Relaxed structures from a DFT study of Mo substituting for Al at the Σ5 (210)[001] symmetric tilt grain boundary in L12 Al3Sc

They can include metastable forms and reference structures, such as a clean host or a free molecule. Learned potentials proposed many of the starting structures, and made any amorphous part.

A periodic cell (Al80MoSc27), relaxed in r2SCAN:
108
Lattice="12.2598 0 0 0 12.2598 0 0 0 12.2598" pbc="T T T"
Al 6.13 2.043 0.004
Al 2.049 6.122 0.013
Al 6.131 6.135 -0.001
Al 10.213 6.124 0.011
Sc 0.001 8.174 0.004
Sc 4.082 8.174 0.003
Sc 8.18 8.173 0
Al 2.049 10.223 0.012
Al 6.13 10.212 0.001
Al 10.213 10.223 0.011
Al 1.999 2.043 0.083
Al 10.261 2.044 0.084
Al 6.13 0.003 2.044
Al 1.998 0.086 2.046
Al 10.263 0.088 2.044
Mo 0.001 2.043 2.044
Al 4.098 2.044 2.045
Al 8.163 2.043 2.042
Al 1.998 3.999 2.044
Al 10.264 4 2.042
Al 6.132 4.084 2.044
Al 0.001 6.131 2.043
Al 4.082 6.122 2.044
Al 8.18 6.122 2.044
Al 2.044 8.174 2.045
Al 6.131 8.173 2.044
Al 10.218 8.172 2.043
Al 0.001 10.216 2.044
Al 4.082 10.225 2.044
Al 8.18 10.224 2.044
Al 2.001 2.042 4.004
Al 10.262 2.044 4.004
Al 6.131 2.043 4.083
Sc 0.001 4.106 4.108
Sc 4.1 4.089 4.09
Sc 8.165 4.09 4.09
Al 2.049 6.124 4.077
Al 6.131 6.135 4.087
Al 10.213 6.123 4.075
Sc 0.002 8.173 4.084
Sc 4.082 8.173 4.087
Sc 8.18 8.173 4.085
Al 2.049 10.223 4.077
Al 6.131 10.212 4.088
Al 10.213 10.225 4.075
Sc 0.001 12.241 4.108
Sc 4.099 12.257 4.09
Sc 8.163 12.257 4.09
Al 2.049 0.013 6.123
Al 6.131 -0.001 6.136
Al 10.214 0.011 6.125
Al 0.001 2.043 6.134
Al 4.083 2.043 6.124
Al 8.179 2.043 6.123
Al 2.049 4.073 6.124
Al 6.131 4.086 6.136
Al 10.213 4.075 6.124
Al 0.003 6.133 6.134
Al 4.088 6.13 6.131
Al 8.173 6.13 6.133
Al 2.042 8.173 6.13
Al 6.132 8.174 6.131
Al 10.219 8.174 6.13
Al 0.002 10.214 6.134
Al 4.088 10.216 6.132
Al 8.172 10.216 6.132
Sc 0.002 0.003 8.174
Sc 4.081 0.002 8.174
Sc 8.179 0.001 8.173
Al 2.045 2.044 8.173
Al 6.131 2.043 8.174
Al 10.217 2.043 8.174
Sc 0 4.084 8.173
Sc 4.083 4.085 8.175
Sc 8.18 4.085 8.173
Al 2.043 6.129 8.173
Al 6.131 6.128 8.175
Al 10.217 6.13 8.175
Sc 0.001 8.173 8.174
Sc 4.087 8.173 8.172
Sc 8.174 8.174 8.175
Al 2.044 10.217 8.173
Al 6.13 10.218 8.173
Al 10.218 10.218 8.175
Al 2.048 0.012 10.223
Al 6.131 0.001 10.212
Al 10.213 0.014 10.223
Al 0.001 2.043 10.214
Al 4.082 2.044 10.225
Al 8.179 2.043 10.224
Al 2.048 4.076 10.223
Al 6.131 4.088 10.211
Al 10.213 4.074 10.224
Al 0 6.132 10.213
Al 4.09 6.131 10.216
Al 8.174 6.131 10.216
Al 2.043 8.172 10.218
Al 6.13 8.173 10.217
Al 10.22 8.174 10.218
Al -0.001 10.214 10.213
Al 4.089 10.216 10.215
Al 8.174 10.216 10.216
Sc 0.001 4.106 12.24
Sc 0.001 12.241 12.24
Sc 4.098 4.09 12.257
Sc 8.163 4.09 12.257
Sc 4.097 12.257 12.258
Sc 8.162 12.257 12.258

A periodic cell (Al125MoSc42), relaxed in r2SCAN with the first 24 atoms held:
168
Lattice="12.2598 0 0 0 9.1379 0 0 0 26.415" pbc="T T T"
Al 2.043 1.541 0.216
Al 6.13 1.541 0.216
Al 10.217 1.541 0.216
Sc 0 8.482 0.871
Sc 4.087 8.482 0.871
Sc 8.173 8.482 0.871
Al 2.043 4.019 1.262
Al 6.13 4.019 1.262
Al 10.217 4.019 1.262
Al 0 2.273 1.929
Al 4.087 2.273 1.929
Al 8.173 2.273 1.929
Al 0 6.841 24.487
Al 4.087 6.841 24.487
Al 8.173 6.841 24.487
Al 2.043 8.588 25.153
Al 6.13 8.588 25.153
Al 10.217 8.588 25.153
Sc 0 3.913 25.544
Sc 4.087 3.913 25.544
Sc 8.173 3.913 25.544
Al 2.043 6.11 26.199
Al 6.13 6.11 26.199
Al 10.217 6.11 26.199
Al 2.046 6.922 2.256
Al 6.13 6.921 2.258
Al 10.216 6.922 2.256
Al 2.046 0.459 2.861
Al 6.13 0.46 2.867
Al 10.216 0.46 2.861
Sc 0 5.027 2.973
Sc 4.09 5.025 2.979
Sc 8.17 5.025 2.978
Al -0.001 7.794 3.825
Al 4.086 7.793 3.835
Al 8.172 7.792 3.834
Al 2.043 3.197 3.882
Al 6.129 3.198 3.891
Al 10.214 3.197 3.882
Sc -0.001 1.384 4.74
Sc 4.086 1.383 4.756
Sc 8.17 1.383 4.755
Al 2.043 5.926 4.815
Al 6.129 5.926 4.824
Al 10.216 5.925 4.815
Al 2.041 8.68 5.643
Al 10.216 8.68 5.644
Al -0.001 4.109 5.694
Al 4.09 4.108 5.717
Al 8.166 4.107 5.716
Al 6.129 8.684 5.67
Al 2.05 2.273 6.611
Al 6.129 2.283 6.615
Al 10.206 2.273 6.611
Sc -0.001 6.854 6.609
Sc 4.082 6.854 6.616
Sc 8.175 6.853 6.616
Al -0.001 0.454 7.484
Al 4.083 0.456 7.526
Al 8.174 0.456 7.526
Al 2.052 5.021 7.572
Al 6.13 5.017 7.566
Al 10.207 5.021 7.571
Sc 12.258 3.19 8.395
Al 2.049 7.803 8.399
Al 6.128 7.775 8.419
Al 10.208 7.803 8.398
Sc 4.095 3.178 8.467
Sc 8.163 3.178 8.467
Al 6.129 1.364 9.348
Al 1.989 1.402 9.375
Al 10.267 1.401 9.376
Al -0.001 5.892 9.365
Al 4.092 5.9 9.392
Al 8.165 5.901 9.39
Sc 12.258 8.632 10.225
Sc 4.073 8.674 10.28
Sc 8.182 8.674 10.279
Al 1.968 4.029 10.386
Al 10.289 4.029 10.386
Al 6.128 4.093 10.353
Al 2.05 6.739 10.936
Al 10.204 6.739 10.935
Al 6.127 6.766 10.955
Mo 12.258 2.285 11.181
Al 4.068 2.31 11.307
Al 8.189 2.308 11.306
Al 6.128 0.595 11.945
Al 1.968 0.653 11.929
Al 10.288 0.653 11.929
Sc 4.088 5.208 12.34
Sc 8.171 5.209 12.339
Sc 12.258 5.276 12.357
Al 1.837 3.049 12.952
Al 10.418 3.049 12.951
Al 6.128 3.051 12.989
Al 2.065 7.646 13.384
Al 6.129 7.631 13.397
Al 10.193 7.645 13.383
Sc 4.082 0.715 14.053
Sc 8.175 0.714 14.054
Sc 12.257 0.733 14.062
Al 2.053 5.154 14.449
Al 10.207 5.152 14.45
Al 6.13 5.156 14.46
Al -0.001 6.9 15.101
Al 4.078 6.898 15.113
Al 8.179 6.896 15.112
Al 2.051 2.258 15.445
Al 10.208 2.259 15.445
Al 6.13 2.248 15.46
Al 6.13 8.711 16.048
Al 2.044 8.716 16.053
Al 10.217 8.718 16.053
Sc -0.001 4.146 16.17
Sc 4.095 4.152 16.185
Sc 8.165 4.151 16.186
Al -0.001 1.38 17.027
Al 4.081 1.376 17.024
Al 8.178 1.376 17.024
Al 2.042 5.969 17.073
Al 6.13 5.97 17.087
Al 10.219 5.969 17.075
Sc 0 7.78 17.937
Sc 4.085 7.778 17.94
Sc 8.174 7.779 17.939
Al 2.043 3.237 18.009
Al 6.13 3.24 18.018
Al 10.217 3.236 18.009
Al 2.041 0.476 18.848
Al 6.13 0.476 18.847
Al 10.218 0.475 18.849
Al -0.001 5.052 18.903
Al 4.084 5.053 18.91
Al 8.173 5.053 18.91
Sc 0 2.307 19.808
Sc 4.085 2.304 19.805
Sc 8.173 2.306 19.805
Al 2.041 6.875 19.802
Al 6.129 6.876 19.805
Al 10.216 6.876 19.803
Al -0.001 8.698 20.701
Al 4.085 8.698 20.701
Al 8.174 8.698 20.701
Al 2.043 4.132 20.762
Al 6.129 4.134 20.763
Al 10.215 4.132 20.761
Al 2.043 1.371 21.599
Al 6.13 1.37 21.598
Al 10.216 1.372 21.599
Sc -0.001 5.967 21.665
Sc 4.085 5.969 21.666
Sc 8.173 5.969 21.666
Al 2.041 7.78 22.528
Al 6.128 7.78 22.527
Al 10.215 7.78 22.527
Al 4.086 3.234 22.584
Al 8.172 3.234 22.583
Al 12.258 3.234 22.585
Sc 0 0.463 23.44
Sc 4.086 0.463 23.441
Sc 8.173 0.463 23.44
Al 10.214 5.035 23.55
Al 2.041 5.035 23.55
Al 6.127 5.036 23.55
Al 2.043 2.361 24.16
Al 6.129 2.362 24.16
Al 10.215 2.361 24.16

A periodic cell (Al125MoSc42), relaxed in r2SCAN with the first 24 atoms held:
168
Lattice="12.2598 0 0 0 9.1379 0 0 0 26.415" pbc="T T T"
Al 2.043 1.541 0.216
Al 6.13 1.541 0.216
Al 10.217 1.541 0.216
Sc 0 8.482 0.871
Sc 4.087 8.482 0.871
Sc 8.173 8.482 0.871
Al 2.043 4.019 1.262
Al 6.13 4.019 1.262
Al 10.217 4.019 1.262
Al 0 2.273 1.929
Al 4.087 2.273 1.929
Al 8.173 2.273 1.929
Al 0 6.841 24.487
Al 4.087 6.841 24.487
Al 8.173 6.841 24.487
Al 2.043 8.588 25.153
Al 6.13 8.588 25.153
Al 10.217 8.588 25.153
Sc 0 3.913 25.544
Sc 4.087 3.913 25.544
Sc 8.173 3.913 25.544
Al 2.043 6.11 26.199
Al 6.13 6.11 26.199
Al 10.217 6.11 26.199
Al 2.047 6.918 2.258
Al 6.131 6.924 2.258
Al 10.216 6.919 2.258
Al 2.044 0.462 2.864
Al 6.131 0.461 2.869
Al 10.217 0.462 2.863
Sc 0 5.025 2.975
Sc 4.085 5.027 2.982
Sc 8.176 5.025 2.981
Al -0.001 7.797 3.825
Al 4.088 7.795 3.832
Al 8.172 7.794 3.832
Al 2.04 3.195 3.878
Al 6.128 3.2 3.893
Al 10.216 3.196 3.877
Sc 12.258 1.391 4.745
Sc 4.081 1.386 4.754
Sc 8.177 1.386 4.754
Al 2.048 5.914 4.825
Al 6.13 5.928 4.813
Al 10.212 5.914 4.825
Al -0.001 4.109 5.704
Al 4.08 4.112 5.717
Al 8.177 4.113 5.718
Al 2.046 8.688 5.668
Al 6.13 8.689 5.655
Al 10.213 8.687 5.666
Al 2.043 2.302 6.601
Al 6.129 2.274 6.608
Al 10.216 2.303 6.602
Sc -0.001 6.865 6.575
Sc 4.093 6.854 6.602
Sc 8.167 6.853 6.603
Al 4.084 0.448 7.511
Al 8.176 0.447 7.51
Al 0 0.457 7.493
Al 6.13 5.023 7.563
Al 1.992 5.053 7.631
Al 10.267 5.052 7.632
Al 1.992 7.714 8.427
Al 10.267 7.715 8.427
Al 6.13 7.775 8.404
Sc -0.001 3.146 8.454
Sc 4.091 3.174 8.46
Sc 8.167 3.174 8.46
Al 2.053 1.36 9.323
Al 6.13 1.365 9.325
Al 10.206 1.36 9.323
Mo 0 5.904 9.377
Al 4.097 5.912 9.379
Al 8.162 5.911 9.38
Al 6.127 4.111 10.334
Al 1.983 4.156 10.296
Al 10.272 4.157 10.295
Sc -0.001 8.682 10.261
Sc 4.085 8.679 10.255
Sc 8.175 8.68 10.256
Al 1.999 6.748 10.906
Al 10.259 6.747 10.906
Al 6.129 6.776 10.942
Al -0.001 2.293 11.277
Al 4.081 2.313 11.267
Al 8.178 2.314 11.268
Al 2.048 0.574 11.947
Al 6.13 0.578 11.94
Al 10.213 0.574 11.948
Sc 4.093 5.228 12.332
Sc 8.165 5.229 12.333
Sc 0 5.256 12.356
Al 6.128 3.04 12.991
Al 2.04 3.052 12.976
Al 10.216 3.054 12.975
Al 2.083 7.609 13.396
Al 6.132 7.615 13.403
Al 10.178 7.608 13.395
Sc 0.001 0.66 14.072
Sc 4.093 0.711 14.06
Sc 8.167 0.709 14.062
Al 2.059 5.146 14.463
Al 6.131 5.143 14.461
Al 10.204 5.146 14.464
Al 0 6.887 15.11
Al 4.093 6.885 15.126
Al 8.168 6.885 15.127
Al 10.22 2.237 15.45
Al 2.041 2.237 15.451
Al 6.131 2.237 15.462
Al 2.048 8.693 16.048
Al 10.217 8.693 16.048
Al 6.132 8.699 16.059
Sc 0.001 4.14 16.164
Sc 4.092 4.131 16.183
Sc 8.17 4.132 16.183
Al 0.001 1.363 17.024
Al 4.085 1.362 17.027
Al 8.177 1.362 17.027
Al 2.045 5.956 17.085
Al 6.132 5.956 17.089
Al 10.217 5.957 17.085
Sc 0 7.769 17.937
Sc 4.086 7.769 17.944
Sc 8.175 7.769 17.945
Al 2.041 3.229 18.011
Al 6.131 3.23 18.019
Al 10.219 3.23 18.01
Al 2.042 0.465 18.848
Al 6.131 0.467 18.85
Al 10.219 0.466 18.848
Al 0 5.042 18.907
Al 4.085 5.041 18.912
Al 8.175 5.042 18.911
Sc 0 2.296 19.803
Sc 4.085 2.296 19.804
Sc 8.175 2.297 19.804
Al 2.042 6.867 19.804
Al 6.13 6.868 19.808
Al 10.218 6.867 19.805
Al 0 8.69 20.702
Al 4.087 8.691 20.703
Al 8.174 8.691 20.703
Al 2.042 4.126 20.762
Al 6.129 4.126 20.763
Al 10.217 4.127 20.761
Al 2.042 1.365 21.598
Al 6.13 1.365 21.598
Al 10.217 1.366 21.598
Sc -0.001 5.963 21.665
Sc 4.086 5.963 21.668
Sc 8.174 5.963 21.667
Al 2.042 7.775 22.529
Al 6.129 7.776 22.529
Al 10.216 7.775 22.53
Al -0.001 3.231 22.583
Al 4.086 3.23 22.584
Al 8.174 3.23 22.583
Sc 0 0.461 23.439
Sc 4.087 0.461 23.439
Sc 8.174 0.461 23.438
Al 2.04 5.033 23.551
Al 6.128 5.033 23.551
Al 10.215 5.033 23.551
Al 2.043 2.359 24.159
Al 6.13 2.359 24.159
Al 10.216 2.359 24.159

A periodic cell (Al125MoSc42), relaxed in r2SCAN with the first 24 atoms held:
168
Lattice="12.2598 0 0 0 9.1379 0 0 0 26.415" pbc="T T T"
Al 2.043 1.541 0.216
Al 6.13 1.541 0.216
Al 10.217 1.541 0.216
Sc 0 8.482 0.871
Sc 4.087 8.482 0.871
Sc 8.173 8.482 0.871
Al 2.043 4.019 1.262
Al 6.13 4.019 1.262
Al 10.217 4.019 1.262
Al 0 2.273 1.929
Al 4.087 2.273 1.929
Al 8.173 2.273 1.929
Al 0 6.841 24.487
Al 4.087 6.841 24.487
Al 8.173 6.841 24.487
Al 2.043 8.588 25.153
Al 6.13 8.588 25.153
Al 10.217 8.588 25.153
Sc 0 3.913 25.544
Sc 4.087 3.913 25.544
Sc 8.173 3.913 25.544
Al 2.043 6.11 26.199
Al 6.13 6.11 26.199
Al 10.217 6.11 26.199
Al 2.044 6.92 2.26
Al 6.131 6.922 2.259
Al 10.219 6.923 2.26
Al 2.043 0.457 2.861
Al 6.13 0.46 2.864
Al 10.217 0.46 2.864
Sc 0.002 5.025 2.985
Sc 4.086 5.025 2.984
Sc 8.173 5.027 2.977
Al 0.001 7.793 3.832
Al 4.085 7.793 3.833
Al 8.173 7.795 3.834
Al 2.042 3.19 3.881
Al 6.126 3.199 3.886
Al 10.216 3.2 3.887
Sc 4.086 1.383 4.748
Sc 12.258 1.382 4.748
Sc 8.172 1.386 4.752
Al 2.044 5.924 4.831
Al 6.126 5.927 4.821
Al 10.219 5.926 4.821
Al 0.012 4.111 5.718
Al 4.071 4.112 5.718
Al 8.171 4.111 5.713
Al 2.042 8.678 5.653
Al 6.128 8.685 5.659
Al 10.216 8.685 5.658
Al 2.043 2.272 6.596
Al 6.13 2.278 6.605
Al 10.214 2.278 6.604
Sc 0.003 6.856 6.614
Sc 4.082 6.856 6.616
Sc 8.173 6.854 6.611
Al 0.017 0.444 7.526
Al 4.068 0.444 7.527
Al 8.172 0.451 7.515
Al 6.125 5.03 7.576
Al 10.221 5.03 7.576
Al 2.042 5.001 7.682
Sc 4.109 3.16 8.44
Sc 12.237 3.16 8.439
Al 2.042 7.784 8.423
Al 6.122 7.781 8.406
Al 10.223 7.781 8.406
Sc 8.173 3.178 8.462
Al 6.126 1.365 9.337
Al 10.22 1.365 9.337
Al 2.044 1.425 9.362
Al 0.058 5.834 9.429
Al 4.028 5.833 9.431
Al 8.172 5.909 9.377
Al 6.14 4.103 10.342
Al 10.204 4.101 10.344
Sc 0.007 8.658 10.28
Sc 4.077 8.658 10.279
Sc 8.172 8.681 10.261
Mo 2.04 4.034 10.363
Al 2.041 6.658 10.923
Al 6.114 6.759 10.928
Al 10.228 6.758 10.926
Al 0.029 2.367 11.245
Al 4.053 2.368 11.245
Al 8.171 2.322 11.288
Al 6.115 0.611 11.941
Al 10.231 0.613 11.941
Al 2.043 0.636 11.95
Sc 8.174 5.253 12.339
Sc 4.091 5.277 12.374
Sc 12.253 5.279 12.377
Al 2.041 3.116 12.932
Al 6.104 3.06 12.997
Al 10.234 3.062 12.995
Al 2.044 7.62 13.365
Al 6.134 7.625 13.384
Al 10.212 7.624 13.381
Sc 4.094 0.663 14.071
Sc 8.173 0.694 14.061
Sc 12.251 0.666 14.07
Al 2.044 5.175 14.488
Al 6.143 5.159 14.468
Al 10.204 5.158 14.468
Al 4.093 6.89 15.12
Al 8.172 6.89 15.129
Al 12.254 6.89 15.119
Al 2.043 2.245 15.403
Al 6.135 2.223 15.461
Al 10.212 2.224 15.46
Al 2.045 8.695 16.035
Al 6.135 8.692 16.056
Al 10.215 8.694 16.057
Sc 4.091 4.131 16.158
Sc 8.174 4.128 16.183
Sc 12.256 4.132 16.159
Al 0.007 1.365 17.017
Al 4.079 1.365 17.016
Al 8.174 1.355 17.03
Al 2.044 5.955 17.084
Al 6.13 5.957 17.084
Al 10.219 5.956 17.087
Sc 0.003 7.774 17.941
Sc 4.084 7.774 17.941
Sc 8.173 7.765 17.947
Al 2.043 3.221 17.994
Al 6.128 3.225 18.011
Al 10.219 3.227 18.012
Al 2.043 0.468 18.844
Al 6.128 0.467 18.844
Al 10.219 0.466 18.845
Al 0.004 5.039 18.9
Al 4.08 5.04 18.901
Al 8.173 5.039 18.909
Sc 0.002 2.296 19.8
Sc 4.083 2.295 19.8
Sc 8.172 2.296 19.806
Al 2.043 6.869 19.803
Al 6.126 6.867 19.804
Al 10.219 6.867 19.804
Al -0.001 8.691 20.701
Al 4.088 8.691 20.701
Al 8.173 8.69 20.702
Al 2.042 4.125 20.757
Al 6.127 4.124 20.761
Al 10.217 4.125 20.76
Al 2.043 1.366 21.596
Al 6.128 1.365 21.597
Al 10.217 1.365 21.597
Sc 0.001 5.962 21.663
Sc 4.084 5.961 21.663
Sc 8.172 5.962 21.663
Al 2.042 7.775 22.528
Al 6.127 7.774 22.529
Al 10.215 7.774 22.528
Al 0 3.23 22.58
Al 4.085 3.229 22.581
Al 8.172 3.229 22.582
Sc 0 0.46 23.437
Sc 4.086 0.46 23.437
Sc 8.172 0.46 23.437
Al 2.041 5.031 23.549
Al 6.127 5.033 23.55
Al 10.214 5.032 23.548
Al 2.042 2.359 24.159
Al 6.128 2.358 24.158
Al 10.216 2.358 24.158

A periodic cell (Al125MoSc42), relaxed in r2SCAN with the first 24 atoms held:
168
Lattice="12.2598 0 0 0 9.1379 0 0 0 26.415" pbc="T T T"
Al 2.043 1.541 0.216
Al 6.13 1.541 0.216
Al 10.217 1.541 0.216
Sc 0 8.482 0.871
Sc 4.087 8.482 0.871
Sc 8.173 8.482 0.871
Al 2.043 4.019 1.262
Al 6.13 4.019 1.262
Al 10.217 4.019 1.262
Al 0 2.273 1.929
Al 4.087 2.273 1.929
Al 8.173 2.273 1.929
Al 0 6.841 24.487
Al 4.087 6.841 24.487
Al 8.173 6.841 24.487
Al 2.043 8.588 25.153
Al 6.13 8.588 25.153
Al 10.217 8.588 25.153
Sc 0 3.913 25.544
Sc 4.087 3.913 25.544
Sc 8.173 3.913 25.544
Al 2.043 6.11 26.199
Al 6.13 6.11 26.199
Al 10.217 6.11 26.199
Al 2.045 6.924 2.257
Al 6.13 6.928 2.258
Al 10.217 6.927 2.259
Al 2.043 0.463 2.865
Al 6.132 0.464 2.863
Al 10.214 0.464 2.862
Sc 0.001 5.026 2.974
Sc 4.086 5.027 2.976
Sc 8.173 5.028 2.969
Al 0.001 7.797 3.832
Al 4.084 7.798 3.833
Al 8.172 7.797 3.835
Al 2.041 3.196 3.895
Al 6.127 3.202 3.887
Al 10.216 3.202 3.886
Sc 4.087 1.385 4.748
Sc 12.256 1.385 4.748
Sc 8.172 1.389 4.761
Al 2.043 5.935 4.813
Al 6.128 5.929 4.815
Al 10.216 5.93 4.815
Al 0.009 4.106 5.705
Al 4.074 4.106 5.707
Al 8.17 4.119 5.71
Al 2.043 8.692 5.654
Al 6.118 8.694 5.663
Al 10.225 8.695 5.665
Al 6.119 2.28 6.611
Al 10.223 2.278 6.61
Sc 0.003 6.859 6.603
Sc 4.081 6.859 6.602
Sc 8.172 6.871 6.609
Al 2.042 2.237 6.703
Al 8.173 0.465 7.519
Al 0.085 0.488 7.577
Al 3.998 0.489 7.576
Al 2.042 5.048 7.562
Al 6.136 5.035 7.552
Al 10.208 5.037 7.554
Sc 4.113 3.216 8.449
Sc 12.229 3.218 8.448
Al 6.116 7.801 8.407
Al 10.227 7.801 8.408
Al 2.042 7.897 8.43
Sc 8.173 3.189 8.464
Al 6.133 1.376 9.334
Al 10.214 1.372 9.333
Mo 2.04 1.409 9.394
Al 4.085 5.927 9.374
Al 8.171 5.923 9.373
Al 12.259 5.926 9.374
Al 2.04 4.037 10.34
Sc 4.089 8.662 10.317
Sc 8.171 8.693 10.263
Sc 12.255 8.659 10.319
Al 6.122 4.107 10.351
Al 10.22 4.107 10.35
Al 2.041 6.714 10.915
Al 6.141 6.768 10.945
Al 10.198 6.769 10.946
Al 0.052 2.307 11.232
Al 4.031 2.308 11.232
Al 8.171 2.325 11.286
Al 2.042 0.649 11.927
Al 6.123 0.626 11.952
Al 10.221 0.624 11.952
Sc 8.171 5.209 12.326
Sc 4.089 5.25 12.346
Sc 12.254 5.254 12.346
Al 2.041 3.083 13.042
Al 6.093 3.068 12.994
Al 10.242 3.066 12.995
Al 6.123 7.644 13.393
Al 10.222 7.645 13.393
Al 2.039 7.655 13.354
Sc 0.001 0.719 14.084
Sc 4.083 0.717 14.085
Sc 8.172 0.722 14.07
Al 2.042 5.211 14.46
Al 6.133 5.17 14.46
Al 10.212 5.17 14.46
Al 4.084 6.915 15.116
Al 8.171 6.91 15.111
Al 12.258 6.913 15.118
Al 2.042 2.236 15.491
Al 6.13 2.254 15.463
Al 10.214 2.253 15.463
Al 2.043 8.711 16.059
Al 6.13 8.716 16.055
Al 10.218 8.716 16.056
Sc 0.003 4.146 16.154
Sc 4.08 4.147 16.154
Sc 8.172 4.15 16.165
Al 4.09 1.379 17.04
Al 8.173 1.381 17.032
Al 12.253 1.377 17.04
Al 2.043 5.974 17.079
Al 6.129 5.973 17.079
Al 10.219 5.971 17.08
Sc 4.085 7.785 17.943
Sc 8.172 7.786 17.941
Sc 12.258 7.784 17.945
Al 2.042 3.242 18.014
Al 6.128 3.245 18.013
Al 10.217 3.245 18.014
Al 2.042 0.481 18.852
Al 6.129 0.481 18.851
Al 10.216 0.481 18.852
Al 0 5.053 18.901
Al 4.082 5.053 18.901
Al 8.172 5.055 18.903
Sc 4.086 2.309 19.811
Sc 8.172 2.31 19.807
Sc 12.257 2.309 19.811
Al 2.042 6.878 19.805
Al 6.128 6.878 19.802
Al 10.216 6.878 19.803
Al 0 8.701 20.705
Al 4.085 8.701 20.705
Al 8.172 8.701 20.705
Al 2.042 4.136 20.762
Al 6.128 4.136 20.761
Al 10.215 4.136 20.761
Al 2.042 1.373 21.599
Al 6.129 1.374 21.601
Al 10.214 1.373 21.601
Sc -0.001 5.97 21.663
Sc 4.085 5.971 21.663
Sc 8.172 5.971 21.663
Al 2.041 7.781 22.529
Al 6.128 7.782 22.529
Al 10.214 7.782 22.529
Al 4.087 3.237 22.584
Al 8.171 3.237 22.584
Al 12.258 3.238 22.585
Sc 0 0.466 23.441
Sc 4.086 0.465 23.44
Sc 8.172 0.465 23.443
Al 2.041 5.038 23.55
Al 6.127 5.037 23.55
Al 10.213 5.038 23.55
Al 2.043 2.364 24.159
Al 6.128 2.363 24.159
Al 10.216 2.365 24.159
